Relaxed surfaces of Ni6MnO8 (Fm-3m)

Miller indices refer to the conventional cell with roughly a = 8.3 Å. A slab's termination, or an adsorbate's site, needn't be the most stable one. Unless it was free, the lattice is the bulk crystal's, which may come from another functional.

A (100) slab (3 Mn, 18 Ni and 24 O atoms, net moment 9 μB), relaxed in r2SCAN+U with the first 15 atoms held:
45
Lattice="5.8844 0 0 0 5.9007 0 0 0 24.8748" pbc="T T F"
Ni 2.926 0 11.307
O 1.581 1.601 11.307
O 4.271 1.601 11.307
Mn 2.926 2.95 11.307
Ni 5.868 2.95 11.307
O 1.581 4.3 11.307
O 4.271 4.3 11.307
O 2.918 2.95 13.213
O 2.915 0 13.388
Ni 1.447 1.475 13.39
Ni 4.389 1.475 13.39
O 5.863 2.95 13.393
Ni 1.447 4.426 13.39
Ni 4.389 4.426 13.39
O 5.86 0 13.568
Ni 2.945 0 7.15
O 1.322 1.324 7.159
O 4.568 1.322 7.165
Ni 0.005 2.95 7.151
O 1.322 4.577 7.159
O 4.568 4.579 7.165
Mn 0.002 0 7.268
O 5.876 0 9.104
O 2.935 0 9.227
Ni 1.471 1.484 9.216
Ni 4.392 1.486 9.214
O 5.871 2.95 9.222
Ni 1.471 4.417 9.216
Ni 4.392 4.415 9.214
O 2.933 2.95 9.402
Ni 2.91 0 15.473
Mn 5.852 0 15.491
O 1.313 1.348 15.465
O 4.51 1.348 15.469
Ni 5.855 2.95 15.473
O 1.313 4.552 15.465
O 4.51 4.552 15.469
O 5.846 0 17.414
O 2.904 0 17.522
Ni 1.488 1.532 17.5
Ni 4.313 1.531 17.499
O 5.841 2.95 17.517
Ni 1.488 4.369 17.5
Ni 4.313 4.37 17.499
O 2.898 2.95 17.797

A (211) slab (7 Mn, 42 Ni and 56 O atoms, net moment 21 μB), relaxed in r2SCAN+U:
105
Lattice="5.9007 0 0 0 14.447 0 0 0 26.1598" pbc="T T F"
Ni 4.475 5.107 7.34
O 4.524 8.588 7.322
O 1.404 8.665 7.278
Ni 1.81 12.348 7.693
O 2.872 13.849 7.746
Mn 5.883 9.522 7.991
Ni 2.982 9.619 8.004
O 2.974 5.95 8.12
O 5.872 6.019 8.092
O 0.128 13.306 8.096
Ni 2.851 2.423 8.251
Ni 1.473 7.209 8.644
O 4.255 3.68 8.722
O 1.369 10.813 8.701
Ni 4.445 7.26 8.838
O 4.55 10.697 8.769
Ni 4.434 14.27 8.793
Ni 1.454 0.045 8.924
O 1.575 3.634 8.956
Ni 0.025 4.814 9.646
Mn 2.912 4.834 9.64
O 0.045 8.544 9.565
Ni 5.817 12.011 9.626
O 2.982 1.223 9.728
O 2.933 8.425 9.702
O 5.867 1.108 9.845
O 1.604 5.896 10.425
O 4.286 5.873 10.439
Ni 4.422 9.64 10.51
Ni 1.487 9.655 10.513
Ni 1.465 2.414 10.606
Ni 4.438 2.405 10.564
O 4.518 13.354 10.628
O 1.35 13.371 10.656
O 2.969 3.711 11.206
O 5.886 3.614 11.364
Ni 2.934 7.233 11.354
O 5.897 10.841 11.386
Ni 2.943 14.436 11.428
Mn 5.882 14.438 11.402
O 2.938 10.743 11.534
O 1.331 1.1 12.191
O 4.533 1.102 12.178
Ni 1.47 4.823 12.211
Ni 4.413 4.824 12.208
Ni 1.459 12.026 12.239
Ni 4.415 12.021 12.24
O 1.59 8.532 12.295
O 4.287 8.528 12.299
O 5.884 13.342 12.952
Ni 5.878 2.403 13.08
O 2.936 6.019 13.055
Mn 2.94 9.627 13.08
Ni 5.891 9.627 13.08
O 2.936 13.234 13.105
O 5.884 5.912 13.207
Ni 1.459 7.228 13.92
Ni 4.415 7.232 13.92
O 1.59 10.722 13.865
O 4.287 10.726 13.86
Ni 1.47 14.431 13.949
O 1.331 3.707 13.969
O 4.533 3.704 13.982
Ni 4.413 14.43 13.952
O 2.938 8.51 14.626
Ni 2.943 4.818 14.732
O 5.886 1.193 14.796
Mn 5.882 4.816 14.758
O 5.897 8.412 14.774
Ni 2.934 12.02 14.806
O 2.969 1.096 14.953
O 1.35 5.883 15.504
O 4.518 5.9 15.532
Ni 1.465 2.393 15.554
Ni 4.438 2.402 15.596
Ni 1.487 9.599 15.647
Ni 4.422 9.613 15.649
O 1.604 13.358 15.734
O 4.286 13.381 15.721
O 5.867 3.699 16.314
O 2.982 3.584 16.431
Ni 5.817 7.243 16.534
O 2.933 10.829 16.458
Ni 0.025 14.44 16.514
Mn 2.912 14.42 16.52
O 0.045 10.71 16.595
O 1.575 1.172 17.204
Ni 1.454 4.762 17.236
Ni 4.445 11.994 17.322
O 4.255 1.126 17.438
Ni 4.434 4.984 17.367
O 4.55 8.557 17.391
O 1.369 8.441 17.459
Ni 1.473 12.045 17.516
Ni 2.851 2.383 17.908
O 2.974 13.304 18.04
O 0.128 5.948 18.064
O 5.872 13.235 18.068
Ni 2.982 9.635 18.156
Mn 5.883 9.732 18.169
O 2.872 5.405 18.413
Ni 1.81 6.906 18.467
O 4.524 10.666 18.838
Ni 4.475 14.146 18.82
O 1.404 10.589 18.882

A (100) slab (5 Mn, 30 Ni and 40 O atoms, net moment 15 μB), relaxed in r2SCAN+U with the first 30 atoms held:
75
Lattice="5.8844 0 0 0 5.9007 0 0 0 33.2081" pbc="T T F"
O 2.918 2.95 13.213
O 2.915 0 13.388
Ni 1.447 1.475 13.39
Ni 4.389 1.475 13.39
O 5.863 2.95 13.393
Ni 1.447 4.426 13.39
Ni 4.389 4.426 13.39
O 5.86 0 13.568
Ni 2.91 0 15.474
Mn 5.852 0 15.474
O 1.313 1.35 15.473
O 4.507 1.35 15.474
Ni 5.852 2.95 15.474
O 1.313 4.551 15.473
O 4.507 4.551 15.474
O 5.844 0 17.379
O 2.905 0 17.559
Ni 1.43 1.475 17.557
Ni 4.373 1.475 17.557
O 5.84 2.95 17.555
Ni 1.43 4.426 17.557
Ni 4.373 4.426 17.557
O 2.901 2.95 17.735
Ni 2.893 0 19.64
O 1.548 1.601 19.641
O 4.239 1.601 19.64
Mn 2.893 2.95 19.64
Ni 5.836 2.95 19.64
O 1.548 4.3 19.641
O 4.239 4.3 19.64
Ni 2.946 0 7.151
O 1.324 1.324 7.161
O 4.569 1.321 7.166
Ni 0.007 2.95 7.152
O 1.324 4.577 7.161
O 4.569 4.579 7.166
Mn 0.003 0 7.269
O 5.877 0 9.105
O 2.936 0 9.228
Ni 1.472 1.484 9.216
Ni 4.392 1.486 9.215
O 5.872 2.95 9.222
Ni 1.472 4.416 9.216
Ni 4.392 4.414 9.215
O 2.933 2.95 9.403
Ni 2.926 0 11.306
O 1.581 1.602 11.307
O 4.27 1.602 11.306
Mn 2.926 2.95 11.308
Ni 5.868 2.95 11.305
O 1.581 4.299 11.307
O 4.27 4.299 11.306
O 2.886 2.95 21.546
O 2.883 0 21.717
Ni 1.413 1.474 21.724
Ni 4.357 1.474 21.724
O 5.83 2.95 21.722
Ni 1.413 4.427 21.724
Ni 4.357 4.426 21.724
O 5.827 0 21.92
Ni 2.877 0 23.807
Mn 5.819 0 23.833
O 1.28 1.349 23.801
O 4.476 1.349 23.805
Ni 5.822 2.95 23.808
O 1.28 4.552 23.801
O 4.476 4.552 23.805
O 5.812 0 25.755
Ni 1.455 1.532 25.836
Ni 4.279 1.531 25.835
Ni 1.455 4.369 25.836
Ni 4.279 4.369 25.835
O 2.871 0 25.857
O 5.807 2.95 25.852
O 2.865 2.95 26.134
